Relaxed structures: F-43m BAs(110) on F-43m BeS(110)

1 cell of BAs(110) on 1 of BeS(110), with [1-10] along [1-10]; the film is strained by +1.8% and +1.8% in the plane and −0.3% along its normal. The learned potential PET-MAD placed the film on the substrate, for up to three pairs of terminations. DFT then relaxed up to 6 Å on each side of the interface, with the rest of the substrate held and the rest of the film rigid, and the same atoms of each slab alone.

The interface (14 As, 14 B, 11 Be and 11 S atoms), relaxed in r2SCAN+rVV10:
50
Lattice="3.4399 0 0 0 4.8647 0 0 0 56" pbc="T T F"
S 1.717 3.59 7.538
Be 3.438 4.526 8.03
S 0.002 1.22 9.346
Be 1.722 2.434 9.289
S 1.72 3.641 11.044
Be 0.001 4.861 11.075
S 0 1.216 12.768
Be 1.72 2.432 12.768
Be 0 0 14.488
S 1.72 3.648 14.488
S 0 1.216 16.208
Be 1.72 2.432 16.208
Be 0 0 17.928
S 1.72 3.648 17.928
S 0 1.216 19.648
Be 1.72 2.432 19.648
S 1.72 3.65 21.371
Be 0 4.863 21.353
S 0 1.22 23.047
Be 1.72 2.429 23.092
Be 0 0.055 24.78
S 1.72 3.675 24.819
As 0.001 1.442 26.5
B 1.721 2.644 26.507
B 0.001 0.255 28.192
As 1.721 3.914 28.164
B 1.721 2.68 29.846
As 0.001 1.474 29.862
B 0 0.252 31.535
As 1.72 3.907 31.534
As 0.001 1.475 33.219
B 1.72 2.684 33.22
B 0 0.252 34.904
As 1.72 3.907 34.904
As 0.001 1.475 36.589
B 1.72 2.684 36.589
B 0 0.252 38.274
As 1.72 3.907 38.273
As 0.001 1.475 39.958
B 1.72 2.684 39.959
B 0 0.252 41.644
As 1.72 3.907 41.643
As 0.001 1.475 43.328
B 1.72 2.684 43.329
B 0.002 0.243 45.001
As 1.722 3.896 45.009
As 0.003 1.509 46.699
B 1.723 2.681 46.702
B 0.002 4.851 47.984
As 1.722 3.858 48.487

The strained slab of F-43m BAs(110) alone (14 As and 14 B atoms), relaxed in r2SCAN+rVV10:
28
Lattice="3.4399 0 0 0 4.8647 0 0 0 35.84" pbc="T T F"
As 0.002 1.42 6.855
B 1.722 2.414 7.377
B 0.002 0.257 8.655
As 1.722 3.949 8.657
As 0.002 1.477 10.335
B 1.721 2.679 10.349
B 0.001 0.257 12.023
As 1.721 3.912 12.022
As 0.001 1.48 13.707
B 1.721 2.689 13.708
B 0.001 0.257 15.393
As 1.721 3.912 15.392
As 0.001 1.48 17.077
B 1.721 2.689 17.078
B 0.001 0.257 18.763
As 1.721 3.912 18.762
As 0.001 1.48 20.447
B 1.721 2.689 20.448
B 0.001 0.257 22.132
As 1.721 3.912 22.132
As 0.001 1.48 23.817
B 1.721 2.689 23.817
B 0.003 0.248 25.489
As 1.722 3.902 25.497
As 0.003 1.514 27.187
B 1.724 2.687 27.19
B 0.002 4.856 28.472
As 1.723 3.863 28.975
